Relaxed point defects in Cd2STe (Pmc21)

Each is one defect in a periodic cell, named by the atoms that it adds and removes. Nearby atoms may have rearranged, and its site needn't be the most stable one. Unless it was free, the lattice is the bulk crystal's, which may come from another functional.

Cd in place of one Te atom (Cd25S12Te11, charge +4), relaxed in r2SCAN:
48
Lattice="4.394 8.8197 0 0 0 12.3805 8.788 -8.8197 0" pbc="T T T"
Te 4.424 2.09 0.034
Cd 4.491 4.597 1.221
Cd 4.324 -4.054 1.423
Cd 8.594 -0.162 1.607
Cd 8.806 -3.753 1.663
Cd 4.393 -0.155 1.701
Cd 10.862 2.144 1.703
Cd 4.52 8.215 1.987
Te 2.258 4.218 2.933
S 11.032 0.007 3.033
S 2.243 0.05 3.088
S 6.567 0.105 3.066
Te 6.565 4.392 3.1
Te 6.604 -4.404 3.249
Cd 11.089 -2.306 4.509
Cd 2.289 -2.041 4.533
Cd 6.643 -1.731 4.723
Cd 2.247 2.001 4.796
Cd 6.591 2.091 4.77
Cd 11.046 1.891 5.017
S 8.866 -6.793 6.211
Te 4.435 -2.204 6.231
Te 8.907 -2.174 6.162
S 8.8 2.015 6.19
S 4.415 2.068 6.189
Te 4.453 6.718 6.175
Cd 8.834 -4.624 7.505
Cd 4.432 4.255 7.508
Cd 8.87 4.163 7.562
Cd 4.395 0.069 7.827
Cd 8.816 -8.732 7.907
Cd 8.83 0.04 7.862
S 6.619 -0.065 9.192
Te 6.645 4.481 9.245
Te 6.698 -4.319 9.29
Te 10.993 -4.313 9.267
S 2.211 -0.055 9.255
S 11.019 -0.071 9.276
Cd 2.575 2.082 10.416
Cd 10.644 2.083 10.353
Cd 6.388 2.048 10.465
Cd 2.264 -2.024 10.904
Cd 6.542 -1.965 10.895
Cd 11.026 -2.028 10.946
S 4.419 -2.031 12.345
S 8.775 -2.019 12.287
Te 8.716 2.218 12.347
S 4.439 6.798 12.323

Cd in place of one Te atom (Cd25S12Te11, charge -2), relaxed in r2SCAN:
48
Lattice="4.394 8.8197 0 0 0 12.3805 8.788 -8.8197 0" pbc="T T T"
S 4.369 -2.152 0.033
Te 8.757 -6.697 0.095
Te 4.4 2.066 0.118
Te 8.753 2.155 0.086
Cd 9.586 -4.124 1.115
Cd 3.618 4.649 1.128
Cd 4.358 -4.253 1.565
Cd 4.364 8.663 1.747
Cd 4.367 -0.211 1.76
Cd 8.786 -0.113 1.761
Te 6.871 -4.39 2.932
Te 6.239 4.32 2.938
S 2.164 -0.181 3.086
S 6.576 -0.002 3.125
S 10.961 0.177 3.126
Cd 2.177 4.33 3.613
Cd 10.922 -1.988 4.441
Cd 6.627 -2.125 4.522
Cd 6.465 6.579 4.541
Cd 6.609 -6.617 4.738
Cd 2.191 1.916 4.706
Cd 6.531 2.076 4.714
S 8.754 2.114 6.142
Te 4.353 -2.152 6.159
S 8.708 -6.766 6.276
Te 8.756 -2.062 6.312
S 4.438 2.01 6.263
Te 4.316 6.731 6.304
Cd 4.33 4.214 7.543
Cd 8.798 -4.581 7.573
Cd 8.756 4.242 7.55
Cd 4.416 0.074 7.919
Cd 8.717 0.204 7.911
Cd 8.768 -8.678 7.969
Te 6.558 -4.364 9.308
S 2.216 -0.046 9.29
S 6.557 -0.027 9.344
S 10.918 0.049 9.276
Te 6.553 4.436 9.304
Te 10.966 -4.413 9.374
Cd 2.196 1.969 10.815
Cd 6.554 2.063 10.769
Cd 10.965 2.086 10.784
Cd 10.958 -1.941 10.892
Cd 2.202 -2.034 10.957
Cd 6.551 -2.038 10.985
S 8.762 -1.969 12.321
S 4.374 6.818 12.292

Cd in place of one Te atom (Cd25S12Te11, charge -1, atomic moments summing to 0.5 μB), relaxed in r2SCAN:
48
Lattice="4.394 8.8197 0 0 0 12.3805 8.788 -8.8197 0" pbc="T T T"
S 4.367 -2.109 0.047
Te 8.78 -6.647 0.09
Te 4.36 2.128 0.104
Te 8.753 2.171 0.079
Cd 9.515 -4.089 1.188
Cd 3.659 4.703 1.175
Cd 4.363 -4.232 1.54
Cd 8.762 -0.095 1.728
Cd 4.394 8.71 1.727
Cd 4.351 -0.147 1.755
Te 6.875 -4.415 2.939
Te 6.246 4.325 2.933
S 2.161 -0.111 3.129
S 6.568 0 3.112
S 10.962 0.122 3.089
Cd 2.19 4.292 3.618
Cd 6.597 -2.128 4.497
Cd 10.942 -1.925 4.542
Cd 6.51 6.595 4.511
Cd 6.536 2.069 4.704
Cd 10.993 2.163 4.72
Cd 2.187 1.92 4.818
S 8.758 2.091 6.129
Te 4.36 -2.172 6.162
S 8.692 -6.804 6.274
Te 8.745 -2.116 6.279
S 4.448 1.977 6.27
Te 4.349 6.666 6.276
Cd 8.758 4.217 7.548
Cd 8.799 -4.62 7.581
Cd 4.336 4.168 7.566
Cd 4.423 0.039 7.928
Cd 8.734 0.175 7.892
Cd 8.744 -8.727 7.958
Te 6.56 -4.353 9.3
S 2.197 -0.07 9.268
S 6.575 -0.019 9.336
S 10.918 0.054 9.285
Te 6.56 4.435 9.302
Te 10.965 -4.403 9.366
Cd 2.181 1.96 10.767
Cd 6.547 2.071 10.775
Cd 10.972 2.109 10.786
Cd 10.953 -1.938 10.889
Cd 2.205 -2.039 10.955
Cd 6.545 -2.028 10.976
S 8.762 -1.972 12.316
S 4.369 6.839 12.298

One interstitial Cd atom (Cd49S24Te24, charge +2), relaxed in r2SCAN:
97
Lattice="0 8.8197 -12.3805 0 8.8197 12.3805 13.1821 8.8197 0" pbc="T T T"
Cd 2.175 10.983 -10.799
Cd 13.015 17.434 -10.72
S 2.205 8.873 -9.315
Te 6.623 13.188 -9.254
S 10.95 17.669 -9.274
Cd 6.612 15.608 -7.863
Cd 10.983 15.566 -7.856
Cd 6.631 10.836 -7.611
Cd 2.212 10.808 -7.422
S 4.441 10.879 -6.158
S 8.818 10.876 -6.194
Te 8.799 15.522 -6.167
Te 13.178 15.547 -6.17
S 13.162 19.697 -6.156
Te 4.433 15.516 -6.146
Cd 0.029 4.243 -4.866
Cd 8.821 13.054 -4.862
Cd 0 13.048 -4.789
Cd 4.425 13.052 -4.796
Cd 8.802 17.734 -4.478
Cd 4.421 8.919 -4.436
Cd 13.18 17.74 -4.432
Te 2.21 4.496 -3.107
S 2.211 8.791 -3.105
S 6.626 8.785 -3.107
Te 2.215 13.273 -3.085
Te 6.643 13.271 -3.102
Te 11.019 13.31 -3.12
S 6.592 17.596 -3.117
S 10.98 17.609 -3.092
Te 10.967 22.074 -3.085
Cd 10.768 10.885 -1.865
Cd 6.794 19.71 -1.816
Cd 2.218 10.872 -1.671
Cd 6.646 10.874 -1.688
Cd 10.986 19.686 -1.651
Cd 2.212 15.622 -1.468
Cd 6.629 15.602 -1.463
Cd 2.21 6.823 -1.437
Cd 6.61 6.817 -1.438
Cd 10.985 15.632 -1.435
Te 13.077 10.973 -0.053
S 0.01 6.786 -0.013
S 4.406 6.781 -0.012
S 8.795 6.758 -0.01
Te 0.02 10.949 0.006
Te 4.432 10.941 -0.014
S -0.001 15.561 -0.049
S 4.417 15.567 -0.043
S 8.802 15.579 -0.008
Te 4.488 19.786 -0.025
Te 8.812 10.946 0.052
Te 8.796 19.764 0.061
Cd 4.437 13.396 1.324
Cd 13.174 22.222 1.341
Cd 4.477 4.685 1.396
Cd 8.791 13.425 1.356
Cd 13.108 13.509 1.391
Cd 8.805 22.247 1.362
Cd 4.423 8.738 1.707
Cd 8.766 8.689 1.709
Cd 4.555 17.433 1.683
Cd 8.822 17.508 1.718
Cd 13.178 17.561 1.71
Te 2.219 13.2 3.046
S 2.211 8.908 3.054
S 6.598 8.862 3.089
Te 6.6 13.183 3.097
Te 10.97 13.181 3.126
S 6.639 17.666 3.109
S 11.001 17.676 3.088
Te 11.001 22.002 3.096
Te 2.205 4.454 3.209
Cd 6.61 15.564 4.525
Cd 10.986 15.601 4.517
Cd 2.204 15.512 4.559
Cd 2.204 7.027 4.679
Cd 2.212 10.896 4.737
Cd 11.006 19.663 4.749
Cd 6.598 10.847 4.754
Cd 10.966 10.833 4.78
S 0.025 10.893 6.174
S 4.397 10.892 6.177
S 8.782 10.873 6.2
Te 4.413 15.544 6.208
Te 8.796 15.493 6.209
Te 13.16 15.509 6.239
Cd 8.781 13.04 7.549
Cd 4.39 13.063 7.513
Cd 0.018 8.949 7.884
Cd 4.403 8.952 7.892
Cd 8.794 17.721 7.869
S 11.002 17.583 9.243
S 2.208 8.797 9.265
Te 6.569 13.308 9.272
Cd 2.204 10.905 10.611
Cd 10.965 15.6 10.913
